Relaxed structures from a DFT study of ZrCl4 adsorbed on fluorinated β-Ga2O3(010), with 2.9 terminal F and 8.7 bridging F per nm²

They can include metastable forms and reference structures, such as a clean host or a free molecule. Learned potentials proposed many of the starting structures, and made any amorphous part.

A slab (Cl4F32Ga48O56Zr), relaxed in r2SCAN+rVV10 with the first 48 atoms held:
141
Lattice="11.595 0 0 -2.9132 11.8541 0 0 0 31" pbc="T T F"
F 0.421 1.846 5.002
F 6.207 1.847 5.006
F 2.45 10.017 5.001
F 8.243 10.016 5
F 1.438 5.93 5.186
F 7.235 5.929 5.186
F 4.337 5.929 5.371
F 10.134 5.93 5.371
Ga 0.072 5.023 6.224
Ga 5.868 5.022 6.224
Ga 2.802 6.839 6.224
Ga 8.6 6.838 6.224
F 1.545 0.019 6.572
F 7.342 0.02 6.572
Ga 1.179 1.976 6.566
Ga 6.975 1.976 6.567
O 1.456 3.825 6.609
F 4.438 3.794 6.647
O 7.253 3.825 6.608
F 10.237 3.793 6.646
O 1.418 8.035 6.608
O 7.216 8.034 6.609
F -1.565 8.067 6.646
F 4.232 8.066 6.645
Ga 1.692 9.885 6.566
Ga 7.489 9.884 6.566
F 1.327 11.842 6.574
F 7.125 11.844 6.573
O 0.003 5.939 7.832
O 2.871 5.923 7.832
O 5.801 5.938 7.832
O 8.669 5.922 7.832
O 2.711 2.022 7.922
O 8.508 2.022 7.923
Ga 2.882 4.02 7.894
Ga 8.68 4.019 7.893
Ga -0.009 7.841 7.893
Ga 5.79 7.84 7.894
O 0.161 9.838 7.921
O 5.959 9.839 7.92
Ga 4.268 1.071 8.055
Ga 10.066 1.071 8.054
O 0.104 1.823 8.086
O 5.9 1.823 8.087
O 2.77 10.037 8.085
O 8.567 10.038 8.085
Ga -1.396 10.79 8.053
Ga 4.402 10.79 8.053
Ga -0.044 4.841 9.31
Ga 5.75 4.844 9.314
Ga 2.916 7.009 9.338
Ga 8.712 7.018 9.318
O 4.146 3.961 9.378
O 9.947 3.955 9.373
O -1.279 7.898 9.38
O 4.521 7.901 9.371
O 1.527 3.837 9.469
O 7.326 3.846 9.46
O 1.336 8.01 9.467
O 7.143 8.035 9.481
O 4.258 0.048 9.57
O 10.053 0.052 9.57
Ga 1.354 1.835 9.561
Ga 7.145 1.847 9.553
Ga 1.531 9.995 9.551
Ga 7.343 10.006 9.562
O -1.397 11.771 9.622
O 4.401 11.789 9.603
O 0.046 5.858 10.849
O 5.866 5.883 10.837
Ga 2.955 4.083 10.893
Ga 8.751 4.083 10.882
O 2.833 6.007 10.888
O 8.624 6.008 10.863
Ga -0.097 7.771 10.899
Ga 5.689 7.794 10.898
O 2.786 2.048 10.978
O 8.568 2.067 10.978
O 0.082 9.779 10.997
O 5.871 9.815 11.014
Ga 4.358 1.065 11.107
Ga 10.149 1.09 11.088
O 0.197 1.885 11.093
O 5.971 1.924 11.069
O 2.702 9.905 11.065
O 8.492 9.944 11.118
Ga -1.48 10.794 11.219
Ga 4.287 10.812 11.184
O 4.217 4.105 12.34
O 10.012 4.052 12.334
Ga 0.059 4.792 12.346
Ga 5.841 4.86 12.356
Ga 8.622 7.054 12.373
O -1.338 7.798 12.397
O 4.516 7.788 12.379
O 1.616 3.858 12.46
O 7.408 3.939 12.454
Ga 2.897 7.015 12.453
O 1.285 7.898 12.492
O 7.064 7.989 12.514
Ga 1.424 9.942 12.522
Ga 7.16 10.002 12.518
O 4.298 0.006 12.606
O 10.062 0.073 12.616
Ga 1.472 1.853 12.571
Ga 7.207 1.883 12.552
O 4.318 11.812 12.747
O -1.475 11.778 12.821
F 5.674 2.23 13.743
F -0.071 2.192 13.798
Ga 8.892 4.043 13.836
F 0.055 5.848 13.825
F 2.658 5.825 13.835
F 8.602 5.949 13.849
F 2.896 9.702 13.764
O 2.854 2.123 13.851
O 8.531 2.209 13.872
Ga 3.149 3.959 13.866
F 5.925 5.888 13.862
Ga -0.16 7.808 13.873
O 0.105 9.664 13.857
Ga 5.605 7.844 13.982
O 5.88 9.79 14.013
F 8.458 9.936 14.001
Ga 9.979 1.162 14.11
Ga 4.284 0.986 14.189
Ga -1.152 10.833 14.446
Ga 4.24 10.853 14.416
F 4.166 7.565 14.969
F 5.716 0.142 15.085
F 8.727 0.105 15.248
F 3.086 0.056 15.306
F 11.036 0.252 15.347
F 3.992 4.074 15.392
F 9.742 4.061 15.367
F -0.793 7.58 15.476
Cl 7.174 7.81 15.851
Zr 7.08 10.281 15.919
Cl -1.873 10.167 16.441
Cl 4.477 9.99 16.512
Cl 7.096 10.711 18.21

A slab (Cl4F32Ga48O56Zr), relaxed in r2SCAN+rVV10 with the first 48 atoms held:
141
Lattice="11.595 0 0 -2.9132 11.8541 0 0 0 31" pbc="T T F"
F 0.421 1.846 5.002
F 6.207 1.847 5.006
F 2.45 10.017 5.001
F 8.243 10.016 5
F 1.438 5.93 5.186
F 7.235 5.929 5.186
F 4.337 5.929 5.371
F 10.134 5.93 5.371
Ga 0.072 5.023 6.224
Ga 5.868 5.022 6.224
Ga 2.802 6.839 6.224
Ga 8.6 6.838 6.224
F 1.545 0.019 6.572
F 7.342 0.02 6.572
Ga 1.179 1.976 6.566
Ga 6.975 1.976 6.567
O 1.456 3.825 6.609
F 4.438 3.794 6.647
O 7.253 3.825 6.608
F 10.237 3.793 6.646
O 1.418 8.035 6.608
O 7.216 8.034 6.609
F -1.565 8.067 6.646
F 4.232 8.066 6.645
Ga 1.692 9.885 6.566
Ga 7.489 9.884 6.566
F 1.327 11.842 6.574
F 7.125 11.844 6.573
O 0.003 5.939 7.832
O 2.871 5.923 7.832
O 5.801 5.938 7.832
O 8.669 5.922 7.832
O 2.711 2.022 7.922
O 8.508 2.022 7.923
Ga 2.882 4.02 7.894
Ga 8.68 4.019 7.893
Ga -0.009 7.841 7.893
Ga 5.79 7.84 7.894
O 0.161 9.838 7.921
O 5.959 9.839 7.92
Ga 4.268 1.071 8.055
Ga 10.066 1.071 8.054
O 0.104 1.823 8.086
O 5.9 1.823 8.087
O 2.77 10.037 8.085
O 8.567 10.038 8.085
Ga -1.396 10.79 8.053
Ga 4.402 10.79 8.053
Ga -0.034 4.846 9.318
Ga 5.762 4.848 9.322
Ga 2.906 7.015 9.317
Ga 8.711 7.012 9.319
O 4.158 3.964 9.374
O 9.956 3.968 9.373
O -1.283 7.898 9.372
O 4.514 7.888 9.374
O 1.54 3.843 9.474
O 7.334 3.846 9.466
O 1.338 8.022 9.47
O 7.135 8.01 9.468
O 4.267 0.078 9.61
O 10.063 0.059 9.585
Ga 1.341 1.854 9.569
Ga 7.133 1.856 9.56
Ga 1.527 10.019 9.563
Ga 7.332 10.003 9.56
O -1.392 11.799 9.591
O 4.409 11.8 9.583
Ga 2.989 4.071 10.888
Ga 8.774 4.077 10.886
O 0.062 5.879 10.851
O 5.852 5.856 10.87
O 2.804 5.988 10.856
O 8.603 5.988 10.856
Ga -0.107 7.798 10.889
Ga 5.694 7.772 10.886
O 2.79 2.076 11.015
O 8.59 2.084 10.976
O 0.084 9.794 10.979
O 5.88 9.77 10.975
Ga 10.164 1.081 11.127
O 0.178 1.949 11.088
O 5.969 1.964 11.083
O 2.69 9.927 11.088
O 8.502 9.901 11.082
Ga -1.49 10.786 11.14
Ga 4.311 10.776 11.121
Ga 4.367 1.075 11.184
O 4.18 4.128 12.394
O 10.012 4.111 12.363
Ga 5.832 4.833 12.403
Ga 0.039 4.87 12.379
Ga 2.815 7.025 12.37
Ga 8.61 6.996 12.39
O -1.352 7.742 12.359
O 4.454 7.751 12.357
Ga 7.265 1.902 12.545
O 1.588 3.909 12.512
O 7.413 3.917 12.522
O 7.056 7.949 12.513
O 1.257 7.956 12.511
Ga 7.208 9.946 12.546
O 7.275 -0.001 12.61
Ga 1.456 1.896 12.587
Ga 1.426 9.988 12.577
O 7.194 11.844 12.61
O 1.443 -0.001 12.655
O 4.336 0.042 12.725
F -0.098 2.129 13.803
O 8.675 2.116 13.837
F 5.765 2.154 13.793
F 2.987 9.687 13.786
F 8.754 9.678 13.825
O -0.018 9.753 13.796
O 2.899 2.135 13.907
Ga 3.007 4.009 13.876
Ga 8.934 3.963 13.879
F 0.097 5.947 13.861
F 8.6 5.927 13.88
F 2.816 5.959 13.878
F 5.935 5.953 13.857
Ga -0.258 7.908 13.864
Ga 5.532 7.889 13.874
O 5.809 9.731 13.855
Ga 10.027 0.905 14.225
Ga -1.454 10.894 14.245
Ga 4.427 10.927 14.216
Ga 4.351 0.99 14.372
F 2.985 11.798 15.092
F 8.505 11.83 15.087
F 4.362 4.22 15.191
F 8.658 0.003 15.263
F 4.778 7.704 15.443
F 9.652 4.101 15.465
F -0.959 7.772 15.458
Cl -0.177 11.741 15.88
Cl 1.625 4.168 15.975
F 4.667 1.908 16.199
Zr 3.711 3.439 17.045
Cl 4.985 4.952 18.237
Cl 2.651 2.216 18.725
